Relaxed crystal structures

CrGe3 (P6/mmm), relaxed in r2SCAN:
{"group": "P6/mmm", "cell": {"a": 8.111, "c": 2.747}, "sites": [["Cr", "2c", "1/3", "2/3", 0], ["Ge", "6m", 0.1767, 0.3534, 0.5]]}

CrGe3 (P42/mnm), relaxed in r2SCAN:
{"group": "P4_2/mnm", "cell": {"a": 6.197, "c": 7.035}, "sites": [["Cr", "4f", 0.3341, 0.3341, 0], ["Ge", "4c", 0, 0.5, 0], ["Ge", "8j", 0.1504, 0.1504, 0.2633]]}

CrGe3 (P6/mmm), no spin, relaxed in r2SCAN:
{"group": "P6/mmm", "cell": {"a": 7.944, "c": 2.683}, "sites": [["Cr", "2c", "1/3", "2/3", 0], ["Ge", "6m", 0.1824, 0.3648, 0.5]]}

CrGe3 (Pmma), relaxed in r2SCAN:
{"group": "Pmma", "cell": {"a": 4.091, "b": 4.09, "c": 39.782}, "sites": [["Cr", "2e", 0.25, 0, 0.0194], ["Cr", "2f", 0.75, 0.5, 0.019], ["Cr", "2e", 0.75, 0, 0.056], ["Cr", "2f", 0.25, 0.5, 0.057], ["Ge", "2e", 0.25, 0, 0.0952], ["Ge", "2f", 0.25, 0.5, 0.1308], ["Ge", "2f", 0.75, 0.5, 0.1657], ["Ge", "2e", 0.75, 0, 0.2009], ["Ge", "2e", 0.25, 0, 0.2361], ["Ge", "2f", 0.25, 0.5, 0.2713], ["Ge", "2f", 0.75, 0.5, 0.3065], ["Ge", "2e", 0.75, 0, 0.3417], ["Ge", "2e", 0.25, 0, 0.3769], ["Ge", "2f", 0.25, 0.5, 0.412], ["Ge", "2f", 0.75, 0.5, 0.4472], ["Ge", "2e", 0.75, 0, 0.4824]]}

CrGe3 (P-3m1), relaxed in r2SCAN:
{"group": "P-3m1", "cell": {"a": 4.081, "c": 45.697}, "sites": [["Cr", "2d", "1/3", "2/3", 0.0094], ["Cr", "2c", 0, 0, 0.0287], ["Cr", "2d", "2/3", "1/3", 0.0459], ["Cr", "2d", "1/3", "2/3", 0.0649], ["Ge", "2c", 0, 0, 0.087], ["Ge", "2d", "2/3", "1/3", 0.1137], ["Ge", "2d", "2/3", "1/3", 0.1698], ["Ge", "2d", "1/3", "2/3", 0.1875], ["Ge", "2d", "1/3", "2/3", 0.2416], ["Ge", "2c", 0, 0, 0.259], ["Ge", "2c", 0, 0, 0.313], ["Ge", "2d", "2/3", "1/3", 0.3304], ["Ge", "2d", "2/3", "1/3", 0.3843], ["Ge", "2d", "1/3", "2/3", 0.4017], ["Ge", "2d", "1/3", "2/3", 0.4556], ["Ge", "2c", 0, 0, 0.4731]]}

CrGe3 (Pmma), no spin, relaxed in r2SCAN:
{"group": "Pmma", "cell": {"a": 4.033, "b": 4.028, "c": 39.476}, "sites": [["Cr", "2e", 0.25, 0, 0.0188], ["Cr", "2f", 0.75, 0.5, 0.0196], ["Cr", "2e", 0.75, 0, 0.05], ["Cr", "2f", 0.25, 0.5, 0.051], ["Ge", "2e", 0.25, 0, 0.0871], ["Ge", "2f", 0.25, 0.5, 0.1238], ["Ge", "2f", 0.75, 0.5, 0.1593], ["Ge", "2e", 0.75, 0, 0.1953], ["Ge", "2e", 0.25, 0, 0.2312], ["Ge", "2f", 0.25, 0.5, 0.2671], ["Ge", "2f", 0.75, 0.5, 0.3029], ["Ge", "2e", 0.75, 0, 0.3388], ["Ge", "2e", 0.25, 0, 0.3746], ["Ge", "2f", 0.25, 0.5, 0.4104], ["Ge", "2f", 0.75, 0.5, 0.4462], ["Ge", "2e", 0.75, 0, 0.4821]]}

CrGe3 (Pmma), relaxed in r2SCAN:
{"group": "Pmma", "cell": {"a": 4.066, "b": 4.087, "c": 38.849}, "sites": [["Cr", "2e", 0.25, 0, 0.0196], ["Cr", "2f", 0.75, 0.5, 0.0196], ["Cr", "2e", 0.75, 0, 0.0569], ["Cr", "2f", 0.25, 0.5, 0.06], ["Ge", "2e", 0.25, 0, 0.1077], ["Ge", "2f", 0.75, 0.5, 0.0985], ["Ge", "2e", 0.75, 0, 0.1543], ["Ge", "2f", 0.75, 0.5, 0.1924], ["Ge", "2f", 0.25, 0.5, 0.2291], ["Ge", "2e", 0.25, 0, 0.2651], ["Ge", "2e", 0.75, 0, 0.3014], ["Ge", "2f", 0.75, 0.5, 0.3374], ["Ge", "2f", 0.25, 0.5, 0.3736], ["Ge", "2e", 0.25, 0, 0.4096], ["Ge", "2e", 0.75, 0, 0.4459], ["Ge", "2f", 0.75, 0.5, 0.4819]]}

CrGe3 (Cmmm), relaxed in r2SCAN:
{"group": "Cmmm", "cell": {"a": 4.049, "b": 79.676, "c": 4.047}, "sites": [["Cr", "2a", 0, 0, 0], ["Cr", "2c", 0.5, 0, 0.5], ["Cr", "4i", 0.5, 0.0197, 0], ["Cr", "4j", 0, 0.0189, 0.5], ["Cr", "4j", 0.5, 0.0403, 0.5], ["Ge", "4i", 0, 0.041, 0], ["Ge", "4j", 0, 0.063, 0.5], ["Ge", "4j", 0.5, 0.0816, 0.5], ["Ge", "4i", 0.5, 0.0994, 0], ["Ge", "4i", 0, 0.1171, 0], ["Ge", "4j", 0, 0.1349, 0.5], ["Ge", "4j", 0.5, 0.1526, 0.5], ["Ge", "4i", 0.5, 0.1703, 0], ["Ge", "4i", 0, 0.188, 0], ["Ge", "4j", 0, 0.2057, 0.5], ["Ge", "4j", 0.5, 0.2234, 0.5], ["Ge", "4i", 0.5, 0.2411, 0]]}

CrGe3 (Pmma), relaxed in r2SCAN:
{"group": "Pmma", "cell": {"a": 3.993, "b": 4.017, "c": 39.889}, "sites": [["Cr", "2e", 0.25, 0, 0.0194], ["Cr", "2f", 0.75, 0.5, 0.0188], ["Cr", "2f", 0.25, 0.5, 0.0603], ["Cr", "2e", 0.25, 0, 0.1075], ["Ge", "2e", 0.75, 0, 0.0617], ["Ge", "2f", 0.75, 0.5, 0.1172], ["Ge", "2f", 0.25, 0.5, 0.1594], ["Ge", "2e", 0.25, 0, 0.1967], ["Ge", "2e", 0.75, 0, 0.2326], ["Ge", "2f", 0.75, 0.5, 0.2683], ["Ge", "2f", 0.25, 0.5, 0.3041], ["Ge", "2e", 0.25, 0, 0.3396], ["Ge", "2e", 0.75, 0, 0.3754], ["Ge", "2f", 0.75, 0.5, 0.4109], ["Ge", "2f", 0.25, 0.5, 0.4466], ["Ge", "2e", 0.25, 0, 0.4821]]}

CrGe3 (Pmma), relaxed in r2SCAN:
{"group": "Pmma", "cell": {"a": 4.054, "b": 4.054, "c": 49.744}, "sites": [["Cr", "2e", 0.25, 0, 0.0153], ["Cr", "2f", 0.75, 0.5, 0.0153], ["Cr", "2e", 0.75, 0, 0.0453], ["Cr", "2f", 0.25, 0.5, 0.0469], ["Cr", "2f", 0.75, 0.5, 0.0787], ["Ge", "2e", 0.25, 0, 0.0813], ["Ge", "2e", 0.75, 0, 0.1159], ["Ge", "2f", 0.75, 0.5, 0.1456], ["Ge", "2f", 0.25, 0.5, 0.174], ["Ge", "2e", 0.25, 0, 0.2025], ["Ge", "2e", 0.75, 0, 0.2309], ["Ge", "2f", 0.75, 0.5, 0.2592], ["Ge", "2f", 0.25, 0.5, 0.2876], ["Ge", "2e", 0.25, 0, 0.3159], ["Ge", "2e", 0.75, 0, 0.3442], ["Ge", "2f", 0.75, 0.5, 0.3726], ["Ge", "2f", 0.25, 0.5, 0.4009], ["Ge", "2e", 0.25, 0, 0.4292], ["Ge", "2e", 0.75, 0, 0.4575], ["Ge", "2f", 0.75, 0.5, 0.4858]]}

CrGe3 (Cmmm), relaxed in r2SCAN:
{"group": "Cmmm", "cell": {"a": 4.059, "b": 198.792, "c": 4.06}, "sites": [["Cr", "2a", 0, 0, 0], ["Cr", "2c", 0.5, 0, 0.5], ["Cr", "4i", 0.5, 0.0075, 0], ["Cr", "4j", 0, 0.0075, 0.5], ["Cr", "4i", 0, 0.015, 0], ["Cr", "4j", 0.5, 0.015, 0.5], ["Cr", "4i", 0.5, 0.0225, 0], ["Cr", "4j", 0, 0.0226, 0.5], ["Cr", "4i", 0, 0.0303, 0], ["Cr", "4j", 0.5, 0.03, 0.5], ["Cr", "4j", 0, 0.0382, 0.5], ["Ge", "4i", 0.5, 0.0389, 0], ["Ge", "4j", 0.5, 0.0478, 0.5], ["Ge", "4j", 0, 0.0552, 0.5], ["Ge", "4i", 0, 0.0623, 0], ["Ge", "4i", 0.5, 0.0695, 0], ["Ge", "4j", 0.5, 0.0765, 0.5], ["Ge", "4j", 0, 0.0836, 0.5], ["Ge", "4i", 0, 0.0907, 0], ["Ge", "4i", 0.5, 0.0978, 0], ["Ge", "4j", 0.5, 0.1049, 0.5], ["Ge", "4j", 0, 0.112, 0.5], ["Ge", "4i", 0, 0.119, 0], ["Ge", "4i", 0.5, 0.1261, 0], ["Ge", "4j", 0.5, 0.1332, 0.5], ["Ge", "4j", 0, 0.1403, 0.5], ["Ge", "4i", 0, 0.1474, 0], ["Ge", "4i", 0.5, 0.1544, 0], ["Ge", "4j", 0.5, 0.1615, 0.5], ["Ge", "4j", 0, 0.1686, 0.5], ["Ge", "4i", 0, 0.1757, 0], ["Ge", "4i", 0.5, 0.1828, 0], ["Ge", "4j", 0.5, 0.1898, 0.5], ["Ge", "4j", 0, 0.1969, 0.5], ["Ge", "4i", 0, 0.204, 0], ["Ge", "4i", 0.5, 0.2111, 0], ["Ge", "4j", 0.5, 0.2181, 0.5], ["Ge", "4j", 0, 0.2252, 0.5], ["Ge", "4i", 0, 0.2323, 0], ["Ge", "4i", 0.5, 0.2394, 0], ["Ge", "4j", 0.5, 0.2465, 0.5]]}

Cr7Ge (P4/mmm), relaxed in r2SCAN:
{"group": "P4/mmm", "cell": {"a": 4.191, "c": 5.947}, "sites": [["Ge", "1a", 0, 0, 0], ["Cr", "1c", 0.5, 0.5, 0], ["Cr", "4i", 0, 0.5, 0.2558], ["Cr", "1b", 0, 0, 0.5], ["Cr", "1d", 0.5, 0.5, 0.5]]}

CrGe3 (Pmma), relaxed in r2SCAN:
{"group": "Pmma", "cell": {"a": 5.647, "b": 2.815, "c": 16.817}, "sites": [["Cr", "2e", 0.25, 0, 0.0021], ["Cr", "2e", 0.25, 0, 0.6642], ["Ge", "4j", 0.0051, 0.5, 0.902], ["Ge", "4j", 0.0266, 0.5, 0.2464], ["Ge", "4j", 0.0278, 0.5, 0.4259]]}
